Relaxed structures from a DFT study of Zr on Cu's site at the 1/2⟨110⟩ edge dislocation in Cu (Fm-3m)

They can include metastable forms and reference structures, such as a clean host or a free molecule. Learned potentials proposed many of the starting structures, and made any amorphous part.

The defect in the perfect supercell (Cu287Zr), relaxed in PBEsol with the first 48 atoms held:
288
Lattice="20.1574 0 0 10.0787 18.5157 0 0 0 8.7284" pbc="T T T"
Cu 5.039 6.172 0
Cu 7.559 6.172 0
Cu 10.079 6.172 0
Cu 12.598 6.172 0
Cu 8.819 2.057 0.727
Cu 16.378 8.229 0.727
Cu 18.898 8.229 0.727
Cu 21.417 8.229 0.727
Cu 18.898 14.401 0.727
Cu 7.559 4.115 1.455
Cu 10.079 4.115 1.455
Cu 17.638 10.287 1.455
Cu 20.157 10.287 1.455
Cu 8.819 0 2.182
Cu 6.299 6.172 2.182
Cu 8.819 6.172 2.182
Cu 11.339 6.172 2.182
Cu 18.898 12.344 2.182
Cu 15.118 8.229 2.91
Cu 17.638 8.229 2.91
Cu 20.157 8.229 2.91
Cu 22.677 8.229 2.91
Cu 8.819 4.115 3.637
Cu 18.898 10.287 3.637
Cu 5.039 6.172 4.364
Cu 7.559 6.172 4.364
Cu 10.079 6.172 4.364
Cu 12.598 6.172 4.364
Cu 8.819 2.057 5.092
Cu 16.378 8.229 5.092
Cu 18.898 8.229 5.092
Cu 21.417 8.229 5.092
Cu 18.898 14.401 5.092
Cu 7.559 4.115 5.819
Cu 10.079 4.115 5.819
Cu 17.638 10.287 5.819
Cu 20.157 10.287 5.819
Cu 8.819 0 6.546
Cu 6.299 6.172 6.546
Cu 8.819 6.172 6.546
Cu 11.339 6.172 6.546
Cu 18.898 12.344 6.546
Cu 15.118 8.229 7.274
Cu 17.638 8.229 7.274
Cu 20.157 8.229 7.274
Cu 22.677 8.229 7.274
Cu 8.819 4.115 8.001
Cu 18.898 10.287 8.001
Cu 2.55 0.014 0.006
Cu 5.055 0.005 0.002
Cu 7.564 0.003 0.002
Cu 10.074 0.002 0.002
Cu 12.583 0.004 0.003
Cu 15.087 0.012 0.007
Cu 0.053 0.091 0.02
Cu 17.583 0.087 0.02
Cu 7.556 12.314 0.015
Cu 10.084 12.313 0.014
Cu 12.601 12.342 0.002
Cu 25.197 12.342 0.003
Cu 1.289 2.105 0.735
Cu 3.791 2.066 0.73
Cu 6.304 2.06 0.731
Cu 11.334 2.059 0.731
Cu 13.845 2.064 0.73
Cu 16.348 2.104 0.734
Cu 18.896 2.092 0.718
Cu 6.299 8.226 0.732
Cu 8.819 8.222 0.734
Cu 11.339 8.226 0.732
Cu 13.859 8.229 0.729
Cu 23.936 8.229 0.729
Cu 11.336 14.407 0.726
Cu 13.866 14.4 0.725
Cu 16.385 14.399 0.725
Cu 21.412 14.4 0.726
Cu 23.933 14.4 0.725
Cu 26.464 14.407 0.725
Cu 8.821 14.318 0.792
Cu 17.634 4.13 1.448
Cu 20.159 4.129 1.448
Cu 2.532 4.136 1.458
Cu 5.043 4.117 1.456
Cu 12.594 4.117 1.457
Cu 15.104 4.135 1.459
Cu 7.559 10.277 1.466
Cu 10.08 10.276 1.467
Cu 12.6 10.286 1.457
Cu 15.119 10.287 1.454
Cu 22.676 10.286 1.454
Cu 25.197 10.286 1.458
Cu 10.137 16.462 1.535
Cu 12.64 16.463 1.451
Cu 15.138 16.461 1.46
Cu 17.643 16.459 1.455
Cu 20.152 16.459 1.455
Cu 22.659 16.459 1.46
Cu 25.158 16.461 1.45
Cu 27.666 16.458 1.534
Cu 1.286 0.017 2.187
Cu 3.798 0.008 2.188
Cu 6.307 0.004 2.187
Cu 11.331 0.003 2.186
Cu 13.839 0.006 2.188
Cu 16.354 0.013 2.186
Cu 18.897 -0.001 2.152
Cu 3.784 6.18 2.184
Cu 13.853 6.179 2.185
Cu 16.376 6.178 2.18
Cu 18.897 6.183 2.174
Cu 21.418 6.178 2.179
Cu 8.82 12.305 2.225
Cu 11.34 12.344 2.19
Cu 13.861 12.345 2.179
Cu 16.382 12.343 2.179
Cu 21.415 12.342 2.179
Cu 23.935 12.343 2.179
Cu 26.456 12.343 2.189
Cu 2.53 2.066 2.912
Cu 5.046 2.063 2.915
Cu 7.561 2.06 2.912
Cu 10.075 2.06 2.911
Cu 12.59 2.061 2.916
Cu 15.108 2.063 2.911
Cu 17.634 2.064 2.892
Cu 20.158 2.064 2.892
Cu 5.04 8.231 2.912
Cu 7.559 8.224 2.914
Cu 10.08 8.224 2.915
Cu 12.598 8.231 2.912
Cu 10.086 14.393 2.939
Cu 12.61 14.399 2.905
Cu 15.128 14.399 2.904
Cu 17.642 14.4 2.909
Cu 20.154 14.399 2.908
Cu 22.669 14.398 2.904
Cu 25.186 14.397 2.906
Cu 27.711 14.391 2.94
Cu 3.783 4.117 3.639
Cu 6.302 4.117 3.639
Cu 11.336 4.117 3.639
Cu 13.854 4.115 3.639
Cu 16.375 4.118 3.631
Cu 18.896 4.134 3.618
Cu 21.417 4.118 3.631
Cu 6.299 10.283 3.643
Cu 11.341 10.283 3.643
Cu 13.862 10.286 3.635
Cu 16.381 10.284 3.635
Cu 21.415 10.284 3.635
Cu 23.934 10.284 3.635
Cu 11.399 16.459 3.639
Cu 13.882 16.459 3.637
Cu 16.389 16.458 3.637
Cu 18.898 16.458 3.637
Cu 21.406 16.459 3.637
Cu 23.913 16.457 3.637
Cu 26.397 16.457 3.636
Cu 28.976 16.458 3.637
Cu 8.82 10.267 3.656
Cu 0.006 0.01 4.334
Cu 17.631 0.008 4.336
Cu 2.531 0.004 4.369
Cu 5.048 0.003 4.37
Cu 7.562 0.002 4.366
Cu 10.075 0.002 4.365
Cu 12.589 0.002 4.37
Cu 15.107 0.003 4.369
Cu 15.119 6.17 4.362
Cu 17.637 6.177 4.359
Cu 20.158 6.176 4.36
Cu 22.676 6.17 4.362
Cu 7.558 12.337 4.383
Cu 10.083 12.337 4.383
Cu 12.609 12.338 4.363
Cu 15.126 12.341 4.358
Cu 17.641 12.342 4.362
Cu 20.156 12.342 4.362
Cu 22.67 12.338 4.359
Cu 25.187 12.335 4.362
Cu 18.897 2.096 5.049
Cu 1.26 2.058 5.085
Cu 3.782 2.058 5.095
Cu 6.302 2.059 5.095
Cu 11.335 2.059 5.095
Cu 13.855 2.056 5.095
Cu 16.377 2.057 5.085
Cu 6.298 8.223 5.095
Cu 8.819 8.218 5.099
Cu 11.34 8.223 5.094
Cu 13.864 8.222 5.089
Cu 23.932 8.221 5.09
Cu 8.82 14.402 5.122
Cu 11.363 14.388 5.088
Cu 13.877 14.395 5.086
Cu 16.386 14.398 5.088
Cu 21.41 14.397 5.087
Cu 23.919 14.393 5.086
Cu 26.431 14.384 5.088
Cu 10.129 16.459 5.741
Cu 27.658 16.455 5.74
Cu 2.52 4.115 5.816
Cu 5.04 4.115 5.82
Cu 12.598 4.114 5.82
Cu 15.117 4.115 5.817
Cu 17.636 4.125 5.807
Cu 20.157 4.124 5.808
Cu 7.558 10.271 5.826
Cu 10.083 10.271 5.826
Cu 12.613 10.266 5.815
Cu 15.123 10.284 5.817
Cu 22.673 10.284 5.817
Cu 25.184 10.265 5.816
Cu 12.637 16.455 5.824
Cu 15.136 16.458 5.814
Cu 17.643 16.458 5.819
Cu 20.153 16.458 5.818
Cu 22.658 16.456 5.814
Cu 25.156 16.453 5.823
Cu 3.784 0.001 6.549
Cu 6.305 0.002 6.548
Cu 11.332 0.002 6.549
Cu 13.851 0.001 6.549
Cu 18.896 0.082 6.483
Cu 3.78 6.172 6.545
Cu 13.857 6.172 6.545
Cu 16.378 6.175 6.542
Cu 18.897 6.179 6.54
Cu 21.418 6.175 6.542
Cu 11.369 12.297 6.54
Cu 13.872 12.337 6.544
Cu 16.383 12.342 6.543
Cu 21.413 12.341 6.543
Cu 23.926 12.335 6.544
Cu 26.428 12.296 6.54
Cu 11.332 18.51 6.549
Cu 26.459 18.509 6.548
Cu 8.82 12.308 6.557
Cu 2.52 2.058 7.272
Cu 5.041 2.059 7.275
Cu 7.559 2.059 7.275
Cu 10.076 2.059 7.275
Cu 12.594 2.058 7.275
Cu 15.116 2.059 7.272
Cu 17.632 2.088 7.26
Cu 20.161 2.087 7.259
Cu 5.038 8.225 7.276
Cu 7.558 8.221 7.278
Cu 10.08 8.221 7.278
Cu 12.6 8.225 7.276
Cu 10.134 14.313 7.254
Cu 27.663 14.31 7.254
Cu 12.63 14.389 7.267
Cu 15.133 14.397 7.271
Cu 17.642 14.399 7.271
Cu 20.153 14.399 7.272
Cu 22.662 14.396 7.272
Cu 25.167 14.387 7.268
Cu 3.781 4.117 8
Cu 6.3 4.115 8.001
Cu 11.337 4.115 8.002
Cu 13.855 4.117 8.001
Cu 16.374 4.127 7.996
Cu 18.897 4.135 7.991
Cu 21.419 4.126 7.995
Cu 6.297 10.274 8.008
Cu 8.819 10.265 8.011
Cu 11.343 10.274 8.007
Cu 13.861 10.284 8.001
Cu 16.38 10.286 8.001
Cu 21.417 10.286 8.001
Cu 23.935 10.283 8.002
Cu 11.443 16.46 8.004
Cu 13.921 16.459 8.002
Cu 16.401 16.459 8
Cu 18.898 16.459 8.001
Cu 21.395 16.458 8.003
Cu 23.874 16.458 8.001
Cu 26.353 16.457 7.999
Zr 28.977 16.458 8.002
Cu 15.116 6.176 8.726
Cu 17.637 6.18 8.724
Cu 20.159 6.179 8.724
Cu 22.678 6.176 8.726
Cu 15.123 12.343 8.728
Cu 17.64 12.342 8.727
Cu 20.158 12.342 8.727
Cu 22.676 12.342 8.727
